Relaxed structures from a DFT study of the bcc W(110) / 7 atomic planes of hcp Ti(0001) / bcc W(110) junction

They can include metastable forms and reference structures, such as a clean host or a free molecule. Learned potentials proposed many of the starting structures, and made any amorphous part.

The stack (Ti98W150), relaxed in r2SCAN under constraints:
248
Lattice="7.764 0 0 0 13.6325 0 0 0 50" pbc="T T F"
W 3.882 0 6.5
W 6.47 0.909 6.5
W 1.294 1.818 6.5
W 3.882 2.727 6.5
W 6.47 3.635 6.5
W 1.294 4.544 6.5
W 3.882 5.453 6.5
W 6.47 6.362 6.5
W 1.294 7.271 6.5
W 3.882 8.179 6.5
W 6.47 9.088 6.5
W 1.294 9.997 6.5
W 3.882 10.906 6.5
W 6.47 11.815 6.5
W 1.294 12.724 6.5
W 0 0 8.747
W 2.588 0.909 8.747
W 5.176 1.818 8.747
W 0 2.727 8.747
W 2.588 3.635 8.747
W 5.176 4.544 8.747
W 0 5.453 8.747
W 2.588 6.362 8.747
W 5.176 7.271 8.747
W 0 8.179 8.747
W 2.588 9.088 8.747
W 5.176 9.997 8.747
W 0 10.906 8.747
W 2.588 11.815 8.747
W 5.176 12.724 8.747
W 3.88 0.004 10.994
W 6.466 0.912 10.998
W 1.287 1.82 11
W 3.876 2.728 11
W 6.467 3.635 11.001
W 1.294 4.542 11.001
W 3.884 5.449 10.999
W 6.475 6.358 10.998
W 1.301 7.266 10.997
W 3.886 8.176 10.995
W 6.472 9.084 10.992
W 1.293 9.993 10.991
W 3.881 10.905 10.991
W 6.471 11.818 10.991
W 1.295 12.729 10.992
W 2.573 0.907 13.238
W 5.165 1.818 13.242
W 7.754 2.727 13.248
W 5.176 4.542 13.249
W 0.006 5.449 13.247
W 2.597 6.358 13.242
W 5.186 7.266 13.232
W 0.016 8.178 13.227
W 2.606 9.093 13.227
W 5.189 10.005 13.215
W 0.007 10.91 13.21
W 2.582 11.812 13.213
W 5.162 12.718 13.22
W 7.747 13.627 13.233
W 2.582 3.635 13.25
W 3.829 0.018 15.446
W 3.954 8.173 15.447
W 6.524 9.071 15.424
W 6.399 0.919 15.461
W 1.227 1.821 15.48
W 3.834 2.731 15.489
W 6.447 3.638 15.495
W 1.297 4.546 15.495
W 3.91 5.454 15.49
W 6.522 6.359 15.479
W 1.363 7.27 15.467
W 1.315 9.992 15.46
W 3.888 10.903 15.48
W 6.463 11.815 15.483
W 1.268 12.731 15.47
Ti 2.188 0.738 17.746
Ti 5.441 7.399 17.738
Ti 0.388 8.355 17.711
Ti 3.153 9.329 17.72
Ti 4.907 1.696 17.761
Ti 7.606 2.651 17.773
Ti 2.522 3.6 17.772
Ti 5.184 4.548 17.771
Ti 0.083 5.503 17.767
Ti 2.757 6.454 17.76
Ti 6.039 10.305 17.755
Ti 4.279 12.423 17.799
Ti 7.175 13.407 17.755
Ti 1.294 11.388 17.857
Ti 5.142 8.991 20.044
Ti 0.231 9.973 20.047
Ti 3.118 11.004 20.046
Ti 3.67 0.327 20.107
Ti 6.411 1.267 20.104
Ti 1.397 2.228 20.104
Ti 4.126 3.185 20.11
Ti 6.849 4.149 20.11
Ti 1.822 5.112 20.099
Ti 4.576 6.08 20.087
Ti 7.332 7.063 20.065
Ti 2.336 8.042 20.05
Ti 5.935 12.022 20.058
Ti 0.92 13.031 20.103
Ti 6.293 10.365 22.345
Ti 1.923 0.646 22.428
Ti 4.691 1.612 22.427
Ti 7.452 2.573 22.418
Ti 2.443 3.55 22.424
Ti 5.2 4.52 22.425
Ti 0.195 5.494 22.411
Ti 2.959 6.469 22.393
Ti 5.726 7.436 22.386
Ti 0.73 8.407 22.38
Ti 3.507 9.385 22.365
Ti 1.328 11.343 22.353
Ti 4.122 12.319 22.378
Ti 6.901 13.297 22.41
Ti 3.58 0.296 24.729
Ti 6.346 1.278 24.741
Ti 1.346 2.244 24.739
Ti 4.12 3.203 24.731
Ti 6.903 4.176 24.718
Ti 1.912 5.161 24.704
Ti 4.671 6.139 24.694
Ti 7.434 7.109 24.685
Ti 2.444 8.081 24.674
Ti 5.222 9.062 24.665
Ti 0.226 10.047 24.662
Ti 2.991 11.012 24.671
Ti 5.771 11.97 24.686
Ti 0.797 12.945 24.705
Ti 1.846 0.613 27.03
Ti 2.464 3.553 27.035
Ti 5.24 4.532 27.008
Ti 0.256 5.516 26.991
Ti 3.02 6.487 26.989
Ti 5.782 7.452 26.988
Ti 0.776 8.43 26.973
Ti 3.536 9.396 26.968
Ti 6.296 10.363 26.978
Ti 1.295 11.334 26.994
Ti 4.062 12.299 26.999
Ti 6.832 13.268 27.007
Ti 4.634 1.596 27.058
Ti 7.434 2.575 27.055
Ti 4.274 3.256 29.349
Ti 7.023 4.265 29.306
Ti 2.008 5.195 29.301
Ti 4.749 6.138 29.303
Ti 7.497 7.101 29.299
Ti 2.459 8.059 29.291
Ti 5.183 9.02 29.29
Ti 0.157 9.983 29.297
Ti 2.911 10.951 29.307
Ti 5.667 11.933 29.329
Ti 0.672 12.909 29.344
Ti 3.479 0.223 29.353
Ti 6.334 1.204 29.352
Ti 1.459 2.237 29.357
Ti 7.397 2.623 31.545
Ti 4.377 1.539 31.644
Ti 2.618 3.659 31.606
Ti 3.242 6.566 31.642
Ti 5.941 7.52 31.63
Ti 0.857 8.47 31.629
Ti 3.519 9.417 31.629
Ti 6.182 10.372 31.632
Ti 1.093 11.321 31.639
Ti 1.49 0.563 31.679
Ti 5.512 4.643 31.65
Ti 0.524 5.608 31.658
Ti 3.777 12.265 31.661
Ti 6.488 13.221 31.688
W 7.413 1.226 33.941
W 2.222 2.137 33.921
W 4.796 3.049 33.919
W 7.365 3.965 33.933
W 4.732 5.785 33.941
W 7.324 6.688 33.922
W 2.167 7.598 33.913
W 4.78 8.505 33.906
W 7.395 9.413 33.906
W 2.244 10.322 33.911
W 4.856 11.226 33.922
W 7.461 12.136 33.933
W 4.858 0.305 33.977
W 2.161 4.884 33.957
W 2.288 13.04 33.953
W 0.939 0.328 36.174
W 3.523 1.239 36.186
W 6.104 2.144 36.191
W 0.916 3.046 36.188
W 3.496 3.952 36.181
W 6.08 4.861 36.168
W 0.907 5.774 36.163
W 3.499 6.685 36.159
W 6.088 7.594 36.153
W 0.916 8.503 36.151
W 3.51 9.41 36.152
W 6.104 10.317 36.154
W 0.931 11.225 36.159
W 3.519 12.132 36.168
W 6.113 13.045 36.174
W 4.805 0.319 38.408
W 7.391 1.228 38.41
W 2.214 2.14 38.409
W 4.805 3.052 38.409
W 7.392 3.963 38.408
W 2.214 4.871 38.406
W 4.8 5.779 38.402
W 7.385 6.687 38.401
W 2.21 7.595 38.4
W 4.801 8.503 38.399
W 7.391 9.409 38.399
W 2.218 10.316 38.401
W 4.809 11.225 38.402
W 7.398 12.133 38.403
W 2.22 13.043 38.405
W 0.922 0.323 40.653
W 3.51 1.232 40.653
W 6.098 2.141 40.653
W 0.922 3.05 40.653
W 3.51 3.958 40.653
W 6.098 4.867 40.653
W 0.922 5.776 40.653
W 3.51 6.685 40.653
W 6.098 7.594 40.653
W 0.922 8.503 40.653
W 3.51 9.411 40.653
W 6.098 10.32 40.653
W 0.922 11.229 40.653
W 3.51 12.138 40.653
W 6.098 13.047 40.653
W 4.804 0.323 42.899
W 7.392 1.232 42.899
W 2.216 2.141 42.899
W 4.804 3.05 42.899
W 7.392 3.958 42.899
W 2.216 4.867 42.899
W 4.804 5.776 42.899
W 7.392 6.685 42.899
W 2.216 7.594 42.899
W 4.804 8.503 42.899
W 7.392 9.411 42.899
W 2.216 10.32 42.899
W 4.804 11.229 42.899
W 7.392 12.138 42.899
W 2.216 13.047 42.899

The stack (Ti98W150), relaxed in r2SCAN under constraints:
248
Lattice="7.764 0 0 0 13.6325 0 0 0 50" pbc="T T F"
W 3.882 0 6.5
W 6.47 0.909 6.5
W 1.294 1.818 6.5
W 3.882 2.727 6.5
W 6.47 3.635 6.5
W 1.294 4.544 6.5
W 3.882 5.453 6.5
W 6.47 6.362 6.5
W 1.294 7.271 6.5
W 3.882 8.179 6.5
W 6.47 9.088 6.5
W 1.294 9.997 6.5
W 3.882 10.906 6.5
W 6.47 11.815 6.5
W 1.294 12.724 6.5
W 0 0 8.747
W 2.588 0.909 8.747
W 5.176 1.818 8.747
W 0 2.727 8.747
W 2.588 3.635 8.747
W 5.176 4.544 8.747
W 0 5.453 8.747
W 2.588 6.362 8.747
W 5.176 7.271 8.747
W 0 8.179 8.747
W 2.588 9.088 8.747
W 5.176 9.997 8.747
W 0 10.906 8.747
W 2.588 11.815 8.747
W 5.176 12.724 8.747
W 3.883 0.004 10.991
W 6.469 0.913 10.992
W 1.29 1.821 10.995
W 3.875 2.73 10.997
W 6.465 3.639 10.998
W 1.292 4.548 10.999
W 3.882 5.455 11.001
W 6.473 6.361 11.001
W 1.3 7.269 11
W 3.889 8.177 11
W 6.474 9.085 10.998
W 1.296 9.993 10.994
W 3.881 10.901 10.992
W 6.469 11.812 10.991
W 1.295 12.724 10.991
W 2.57 0.903 13.227
W 5.16 1.819 13.227
W 7.754 2.731 13.233
W 2.579 3.638 13.242
W 5.17 4.547 13.247
W 0 5.454 13.249
W 5.185 7.27 13.248
W 0.011 8.178 13.242
W 2.603 9.09 13.238
W 5.193 10.002 13.232
W 0.014 10.911 13.22
W 2.594 11.818 13.213
W 5.17 12.72 13.21
W 7.751 13.625 13.215
W 2.593 6.361 13.25
W 6.415 0.926 15.424
W 1.221 1.824 15.448
W 1.348 9.979 15.445
W 3.861 0.005 15.46
W 3.812 2.727 15.468
W 6.417 3.637 15.48
W 1.265 4.542 15.491
W 3.878 5.45 15.495
W 6.493 6.358 15.495
W 1.342 7.265 15.489
W 3.949 8.175 15.479
W 6.542 9.078 15.46
W 3.909 10.898 15.469
W 6.477 11.815 15.483
W 1.288 12.727 15.48
Ti 2.019 0.668 17.722
Ti 4.785 1.642 17.713
Ti 7.496 2.598 17.74
Ti 2.986 9.255 17.743
Ti 2.416 3.542 17.762
Ti 5.091 4.492 17.769
Ti 7.755 5.446 17.772
Ti 2.653 6.394 17.772
Ti 5.332 7.343 17.771
Ti 0.267 8.298 17.759
Ti 5.761 10.22 17.751
Ti 0.891 11.204 17.795
Ti 6.896 13.324 17.757
Ti 3.876 12.241 17.856
Ti 4.939 0.026 20.049
Ti 0.031 1.008 20.048
Ti 2.051 12.626 20.044
Ti 2.838 1.954 20.057
Ti 5.607 2.93 20.072
Ti 0.599 3.912 20.094
Ti 3.352 4.88 20.103
Ti 6.091 5.843 20.111
Ti 1.051 6.805 20.11
Ti 3.777 7.761 20.102
Ti 6.524 8.725 20.098
Ti 1.501 9.669 20.099
Ti 4.251 10.598 20.095
Ti 7 11.607 20.052
Ti 3.84 12.287 22.346
Ti 6.639 13.267 22.342
Ti 1.664 0.617 22.37
Ti 4.441 1.595 22.393
Ti 7.211 2.564 22.402
Ti 2.215 3.529 22.407
Ti 4.978 4.5 22.422
Ti 7.738 5.467 22.433
Ti 2.734 6.434 22.428
Ti 5.492 7.411 22.413
Ti 0.489 8.376 22.411
Ti 3.254 9.347 22.409
Ti 6.034 10.332 22.393
Ti 1.046 11.31 22.366
Ti 7.694 0.934 24.671
Ti 2.712 1.918 24.695
Ti 5.502 2.893 24.714
Ti 0.518 3.852 24.729
Ti 3.284 4.816 24.738
Ti 6.052 5.8 24.736
Ti 1.065 6.782 24.727
Ti 3.84 7.754 24.715
Ti 6.604 8.724 24.707
Ti 1.599 9.702 24.697
Ti 4.371 10.686 24.683
Ti 7.154 11.66 24.669
Ti 2.164 12.619 24.661
Ti 4.928 13.585 24.659
Ti 1.587 0.584 26.973
Ti 4.373 1.566 26.99
Ti 7.151 2.544 27.022
Ti 2.181 3.519 27.047
Ti 0.003 5.478 27.037
Ti 2.78 6.456 27.021
Ti 5.548 7.427 27.014
Ti 0.551 8.394 27.008
Ti 3.315 9.369 26.991
Ti 6.075 10.343 26.976
Ti 1.068 11.313 26.976
Ti 3.822 12.29 26.982
Ti 6.583 13.252 26.974
Ti 4.98 4.497 27.057
Ti 7.605 0.905 29.294
Ti 2.591 1.833 29.297
Ti 5.339 2.838 29.341
Ti 3.942 7.799 29.337
Ti 6.699 8.783 29.314
Ti 1.689 9.751 29.302
Ti 4.426 10.715 29.291
Ti 7.151 11.678 29.29
Ti 2.114 12.636 29.297
Ti 4.864 13.596 29.297
Ti 0.388 3.856 29.355
Ti 3.274 4.889 29.353
Ti 6.13 5.873 29.356
Ti 1.173 6.822 29.351
Ti 2.207 3.472 31.544
Ti 4.097 1.456 31.647
Ti 6.986 2.438 31.606
Ti 5.226 4.556 31.641
Ti 0.756 8.41 31.642
Ti 3.431 9.361 31.634
Ti 6.094 10.316 31.63
Ti 0.992 11.264 31.629
Ti 3.671 12.213 31.628
Ti 6.37 13.168 31.639
Ti 1.323 0.493 31.655
Ti 0.354 5.534 31.68
Ti 3.123 6.508 31.69
Ti 5.835 7.465 31.664
W 4.883 0.315 33.939
W 2.251 2.134 33.932
W 4.819 3.051 33.918
W 7.394 3.962 33.921
W 2.203 4.873 33.94
W 2.153 7.596 33.935
W 4.758 8.506 33.923
W 7.37 9.411 33.912
W 2.219 10.32 33.906
W 4.834 11.228 33.906
W 7.447 12.134 33.912
W 2.29 13.044 33.921
W 7.454 1.215 33.956
W 4.758 5.794 33.977
W 7.328 6.692 33.955
W 0.944 0.326 36.163
W 3.535 1.238 36.168
W 6.12 2.147 36.18
W 0.936 3.054 36.188
W 3.511 3.956 36.191
W 6.092 4.861 36.186
W 0.912 5.772 36.174
W 3.502 6.687 36.174
W 6.096 7.6 36.169
W 0.92 8.507 36.159
W 3.512 9.416 36.154
W 6.105 10.323 36.152
W 0.935 11.23 36.151
W 3.527 12.139 36.152
W 6.116 13.047 36.159
W 4.816 0.321 38.402
W 7.402 1.229 38.406
W 2.223 2.137 38.408
W 4.811 3.048 38.409
W 7.401 3.96 38.409
W 2.225 4.872 38.41
W 4.81 5.781 38.408
W 7.396 6.69 38.405
W 2.217 7.599 38.404
W 4.807 8.508 38.402
W 7.398 9.416 38.401
W 2.224 10.324 38.399
W 4.814 11.23 38.399
W 7.405 12.138 38.4
W 2.231 13.046 38.4
W 0.93 0.325 40.653
W 3.518 1.233 40.653
W 6.106 2.142 40.653
W 0.93 3.051 40.653
W 3.518 3.96 40.653
W 6.106 4.869 40.653
W 0.93 5.778 40.653
W 3.518 6.686 40.653
W 6.106 7.595 40.653
W 0.93 8.504 40.653
W 3.518 9.413 40.653
W 6.106 10.322 40.653
W 0.93 11.231 40.653
W 3.518 12.139 40.653
W 6.106 13.048 40.653
W 4.812 0.325 42.899
W 7.4 1.233 42.899
W 2.224 2.142 42.899
W 4.812 3.051 42.899
W 7.4 3.96 42.899
W 2.224 4.869 42.899
W 4.812 5.778 42.899
W 7.4 6.686 42.899
W 2.224 7.595 42.899
W 4.812 8.504 42.899
W 7.4 9.413 42.899
W 2.224 10.322 42.899
W 4.812 11.231 42.899
W 7.4 12.139 42.899
W 2.224 13.048 42.899

One of the parted halves (Ti98W75), relaxed in r2SCAN with the first 30 atoms held:
173
Lattice="7.764 0 0 0 13.6325 0 0 0 50" pbc="T T F"
W 3.882 0 6.5
W 6.47 0.909 6.5
W 1.294 1.818 6.5
W 3.882 2.727 6.5
W 6.47 3.635 6.5
W 1.294 4.544 6.5
W 3.882 5.453 6.5
W 6.47 6.362 6.5
W 1.294 7.271 6.5
W 3.882 8.179 6.5
W 6.47 9.088 6.5
W 1.294 9.997 6.5
W 3.882 10.906 6.5
W 6.47 11.815 6.5
W 1.294 12.724 6.5
W 0 0 8.747
W 2.588 0.909 8.747
W 5.176 1.818 8.747
W 0 2.727 8.747
W 2.588 3.635 8.747
W 5.176 4.544 8.747
W 0 5.453 8.747
W 2.588 6.362 8.747
W 5.176 7.271 8.747
W 0 8.179 8.747
W 2.588 9.088 8.747
W 5.176 9.997 8.747
W 0 10.906 8.747
W 2.588 11.815 8.747
W 5.176 12.724 8.747
W 3.881 0.004 10.993
W 6.466 0.911 10.997
W 1.288 1.819 10.999
W 3.876 2.727 11
W 6.467 3.635 11
W 1.294 4.542 11
W 3.884 5.449 10.999
W 6.475 6.357 10.997
W 1.301 7.266 10.996
W 3.887 8.175 10.995
W 6.472 9.084 10.992
W 1.293 9.993 10.99
W 3.88 10.904 10.991
W 6.471 11.817 10.991
W 1.295 12.728 10.992
W 2.573 0.905 13.237
W 5.165 1.817 13.24
W 7.754 2.725 13.247
W 2.582 3.634 13.249
W 5.176 4.541 13.248
W 0.006 5.448 13.246
W 2.598 6.357 13.242
W 5.186 7.264 13.232
W 0.016 8.176 13.226
W 2.606 9.092 13.227
W 5.19 10.003 13.215
W 0.007 10.909 13.21
W 2.583 11.81 13.212
W 5.163 12.717 13.219
W 7.747 13.626 13.231
W 3.831 0.015 15.445
W 3.955 8.172 15.448
W 6.526 9.068 15.423
W 6.4 0.917 15.457
W 1.227 1.819 15.477
W 3.833 2.729 15.486
W 6.446 3.636 15.493
W 1.296 4.544 15.493
W 3.909 5.453 15.489
W 6.521 6.357 15.478
W 1.363 7.268 15.467
W 1.317 9.989 15.457
W 3.89 10.9 15.478
W 6.465 11.812 15.482
W 1.27 12.728 15.47
Ti 2.179 0.733 17.742
Ti 5.437 7.393 17.739
Ti 0.381 8.348 17.712
Ti 3.141 9.322 17.719
Ti 6.018 10.294 17.749
Ti 4.9 1.689 17.756
Ti 7.6 2.645 17.768
Ti 2.517 3.596 17.769
Ti 5.18 4.543 17.769
Ti 0.079 5.498 17.766
Ti 2.753 6.449 17.759
Ti 4.255 12.411 17.801
Ti 7.161 13.399 17.753
Ti 1.272 11.373 17.854
Ti 5.129 8.983 20.044
Ti 0.215 9.96 20.048
Ti 3.104 10.99 20.045
Ti 3.664 0.319 20.1
Ti 6.406 1.259 20.096
Ti 1.39 2.221 20.096
Ti 4.119 3.178 20.101
Ti 6.843 4.142 20.103
Ti 1.814 5.106 20.096
Ti 4.566 6.074 20.087
Ti 7.322 7.056 20.066
Ti 2.324 8.035 20.051
Ti 5.926 12.008 20.051
Ti 0.914 13.019 20.094
Ti 6.285 10.351 22.349
Ti 1.912 0.633 22.414
Ti 4.68 1.605 22.414
Ti 7.442 2.569 22.409
Ti 2.434 3.545 22.417
Ti 5.19 4.515 22.42
Ti 0.185 5.487 22.411
Ti 2.948 6.46 22.398
Ti 5.717 7.426 22.394
Ti 0.722 8.394 22.389
Ti 3.498 9.369 22.372
Ti 1.32 11.329 22.353
Ti 4.118 12.304 22.373
Ti 6.894 13.28 22.398
Ti 3.576 0.276 24.707
Ti 6.341 1.256 24.714
Ti 1.339 2.23 24.717
Ti 4.106 3.198 24.72
Ti 6.879 4.172 24.715
Ti 1.883 5.155 24.712
Ti 4.648 6.128 24.708
Ti 7.419 7.095 24.703
Ti 2.437 8.07 24.693
Ti 5.217 9.052 24.679
Ti 0.225 10.032 24.672
Ti 2.994 10.997 24.676
Ti 5.775 11.957 24.687
Ti 0.797 12.929 24.696
Ti 1.871 0.616 26.986
Ti 4.644 1.591 26.995
Ti 7.416 2.566 26.998
Ti 2.423 3.542 26.997
Ti 5.195 4.517 26.994
Ti 0.202 5.49 26.993
Ti 2.973 6.463 26.992
Ti 5.744 7.438 26.985
Ti 0.756 8.413 26.975
Ti 3.533 9.385 26.972
Ti 6.308 10.353 26.974
Ti 1.315 11.324 26.979
Ti 4.087 12.297 26.979
Ti 6.861 13.272 26.98
Ti 3.563 0.269 29.365
Ti 6.341 1.24 29.369
Ti 1.355 2.219 29.372
Ti 4.125 3.198 29.373
Ti 6.89 4.169 29.372
Ti 1.9 5.137 29.371
Ti 4.679 6.111 29.368
Ti 7.453 7.093 29.364
Ti 2.456 8.069 29.359
Ti 5.224 9.036 29.358
Ti 0.237 10.005 29.357
Ti 3.016 10.98 29.358
Ti 5.788 11.96 29.358
Ti 0.792 12.933 29.361
Ti 1.878 0.608 31.518
Ti 4.65 1.584 31.514
Ti 7.424 2.56 31.515
Ti 2.433 3.534 31.523
Ti 5.206 4.51 31.527
Ti 0.212 5.485 31.519
Ti 2.986 6.46 31.511
Ti 5.761 7.432 31.512
Ti 0.772 8.404 31.516
Ti 3.543 9.376 31.514
Ti 6.315 10.349 31.505
Ti 1.325 11.322 31.504
Ti 4.099 12.295 31.51
Ti 6.871 13.266 31.517

One of the parted halves (Ti98W75, net moment 16 μB), relaxed in r2SCAN with the first 30 atoms held:
173
Lattice="7.764 0 0 0 13.6325 0 0 0 50" pbc="T T F"
W 3.882 0 6.5
W 6.47 0.909 6.5
W 1.294 1.818 6.5
W 3.882 2.727 6.5
W 6.47 3.635 6.5
W 1.294 4.544 6.5
W 3.882 5.453 6.5
W 6.47 6.362 6.5
W 1.294 7.271 6.5
W 3.882 8.179 6.5
W 6.47 9.088 6.5
W 1.294 9.997 6.5
W 3.882 10.906 6.5
W 6.47 11.815 6.5
W 1.294 12.724 6.5
W 0 0 8.747
W 2.588 0.909 8.747
W 5.176 1.818 8.747
W 0 2.727 8.747
W 2.588 3.635 8.747
W 5.176 4.544 8.747
W 0 5.453 8.747
W 2.588 6.362 8.747
W 5.176 7.271 8.747
W 0 8.179 8.747
W 2.588 9.088 8.747
W 5.176 9.997 8.747
W 0 10.906 8.747
W 2.588 11.815 8.747
W 5.176 12.724 8.747
W 3.881 0.005 10.994
W 6.466 0.913 10.998
W 1.288 1.821 10.999
W 3.877 2.729 11
W 6.468 3.636 11
W 1.294 4.543 11
W 3.885 5.45 10.998
W 6.476 6.359 10.997
W 1.301 7.267 10.996
W 3.886 8.177 10.994
W 6.472 9.085 10.991
W 1.293 9.995 10.99
W 3.881 10.906 10.991
W 6.471 11.819 10.991
W 1.295 12.729 10.992
W 2.575 0.909 13.237
W 5.166 1.82 13.242
W 7.756 2.728 13.248
W 2.584 3.637 13.249
W 5.178 4.544 13.248
W 0.008 5.451 13.245
W 2.599 6.36 13.24
W 5.188 7.268 13.23
W 0.018 8.181 13.226
W 2.607 9.096 13.225
W 5.19 10.006 13.213
W 0.006 10.91 13.209
W 2.582 11.812 13.213
W 5.162 12.72 13.221
W 7.747 13.629 13.233
W 3.827 0.02 15.444
W 3.954 8.174 15.442
W 6.523 9.074 15.425
W 6.399 0.92 15.462
W 1.23 1.823 15.479
W 3.839 2.734 15.488
W 6.452 3.64 15.493
W 1.302 4.549 15.492
W 3.915 5.457 15.487
W 6.527 6.362 15.476
W 1.366 7.272 15.464
W 1.314 9.995 15.463
W 3.888 10.906 15.481
W 6.463 11.818 15.48
W 1.266 12.735 15.464
Ti 2.212 0.749 17.742
Ti 5.461 7.41 17.733
Ti 0.415 8.367 17.71
Ti 3.193 9.342 17.723
Ti 7.21 13.42 17.748
Ti 4.926 1.708 17.759
Ti 7.622 2.662 17.769
Ti 2.535 3.611 17.769
Ti 5.197 4.561 17.768
Ti 0.098 5.515 17.764
Ti 2.774 6.465 17.756
Ti 6.097 10.324 17.768
Ti 4.334 12.441 17.785
Ti 1.35 11.411 17.853
Ti 2.367 8.057 20.049
Ti 5.18 9.006 20.044
Ti 0.276 9.995 20.047
Ti 3.159 11.026 20.043
Ti 3.699 0.336 20.098
Ti 6.439 1.282 20.095
Ti 1.423 2.244 20.095
Ti 4.149 3.202 20.102
Ti 6.873 4.166 20.102
Ti 1.848 5.131 20.093
Ti 4.602 6.1 20.083
Ti 7.358 7.085 20.06
Ti 5.966 12.042 20.057
Ti 0.949 13.043 20.098
Ti 6.329 10.383 22.347
Ti 1.951 0.666 22.414
Ti 4.717 1.634 22.412
Ti 7.479 2.6 22.408
Ti 2.47 3.576 22.417
Ti 5.226 4.545 22.419
Ti 0.222 5.519 22.407
Ti 2.987 6.49 22.396
Ti 5.755 7.456 22.392
Ti 0.761 8.425 22.385
Ti 3.539 9.402 22.367
Ti 1.366 11.361 22.355
Ti 4.158 12.334 22.375
Ti 6.934 13.313 22.401
Ti 3.615 0.311 24.709
Ti 6.378 1.291 24.715
Ti 1.376 2.263 24.718
Ti 4.145 3.232 24.719
Ti 6.918 4.208 24.715
Ti 1.922 5.19 24.711
Ti 4.687 6.162 24.707
Ti 7.46 7.13 24.701
Ti 2.478 8.105 24.691
Ti 5.257 9.088 24.677
Ti 0.264 10.066 24.673
Ti 3.035 11.029 24.679
Ti 5.816 11.99 24.689
Ti 0.838 12.964 24.699
Ti 1.911 0.653 26.987
Ti 4.684 1.627 26.995
Ti 7.455 2.603 26.998
Ti 2.462 3.579 26.996
Ti 5.235 4.554 26.993
Ti 0.242 5.526 26.992
Ti 3.013 6.499 26.99
Ti 5.784 7.475 26.983
Ti 0.797 8.449 26.974
Ti 3.574 9.42 26.971
Ti 6.348 10.388 26.974
Ti 1.355 11.36 26.979
Ti 4.127 12.334 26.979
Ti 6.901 13.309 26.981
Ti 3.597 0.308 29.379
Ti 6.376 1.279 29.384
Ti 1.391 2.259 29.385
Ti 4.159 3.238 29.385
Ti 6.924 4.209 29.385
Ti 1.934 5.175 29.385
Ti 4.714 6.151 29.382
Ti 7.489 7.132 29.376
Ti 2.491 8.107 29.371
Ti 5.26 9.074 29.37
Ti 0.273 10.043 29.371
Ti 3.052 11.02 29.371
Ti 5.823 12 29.371
Ti 0.825 12.973 29.374
Ti 1.908 0.65 31.569
Ti 4.681 1.626 31.565
Ti 7.457 2.602 31.567
Ti 2.466 3.576 31.575
Ti 5.236 4.55 31.577
Ti 0.243 5.526 31.569
Ti 3.019 6.501 31.561
Ti 5.796 7.474 31.561
Ti 0.805 8.445 31.565
Ti 3.575 9.416 31.562
Ti 6.347 10.39 31.555
Ti 1.358 11.364 31.554
Ti 4.133 12.336 31.562
Ti 6.903 13.308 31.569

One of the parted halves (W75), relaxed in r2SCAN with the first 30 atoms held:
75
Lattice="7.764 0 0 0 13.6325 0 0 0 50" pbc="T T F"
W 0.922 0.323 40.653
W 3.51 1.232 40.653
W 6.098 2.141 40.653
W 0.922 3.05 40.653
W 3.51 3.958 40.653
W 6.098 4.867 40.653
W 0.922 5.776 40.653
W 3.51 6.685 40.653
W 6.098 7.594 40.653
W 0.922 8.503 40.653
W 3.51 9.411 40.653
W 6.098 10.32 40.653
W 0.922 11.229 40.653
W 3.51 12.138 40.653
W 6.098 13.047 40.653
W 4.804 0.323 42.899
W 7.392 1.232 42.899
W 2.216 2.141 42.899
W 4.804 3.05 42.899
W 7.392 3.958 42.899
W 2.216 4.867 42.899
W 4.804 5.776 42.899
W 7.392 6.685 42.899
W 2.216 7.594 42.899
W 4.804 8.503 42.899
W 7.392 9.411 42.899
W 2.216 10.32 42.899
W 4.804 11.229 42.899
W 7.392 12.138 42.899
W 2.216 13.047 42.899
W 4.804 0.323 33.989
W 7.392 1.231 33.989
W 2.216 2.141 33.989
W 4.804 3.049 33.989
W 7.392 3.958 33.989
W 2.216 4.867 33.989
W 4.804 5.776 33.989
W 7.392 6.684 33.989
W 2.216 7.594 33.989
W 4.804 8.502 33.989
W 7.392 9.411 33.989
W 2.216 10.32 33.989
W 4.804 11.229 33.989
W 7.392 12.137 33.989
W 2.216 13.047 33.989
W 0.922 0.323 36.155
W 3.51 1.232 36.155
W 6.098 2.141 36.156
W 0.922 3.049 36.155
W 3.51 3.958 36.156
W 6.098 4.867 36.155
W 0.922 5.776 36.155
W 3.51 6.685 36.156
W 6.098 7.594 36.156
W 0.922 8.502 36.156
W 3.51 9.411 36.155
W 6.098 10.32 36.156
W 0.922 11.229 36.155
W 3.51 12.138 36.155
W 6.098 13.046 36.156
W 4.804 0.323 38.406
W 7.392 1.232 38.406
W 2.216 2.141 38.406
W 4.804 3.05 38.406
W 7.392 3.958 38.406
W 2.216 4.867 38.406
W 4.804 5.776 38.406
W 7.392 6.685 38.406
W 2.216 7.594 38.406
W 4.804 8.502 38.406
W 7.392 9.411 38.406
W 2.216 10.32 38.406
W 4.804 11.229 38.406
W 7.392 12.138 38.406
W 2.216 13.047 38.406
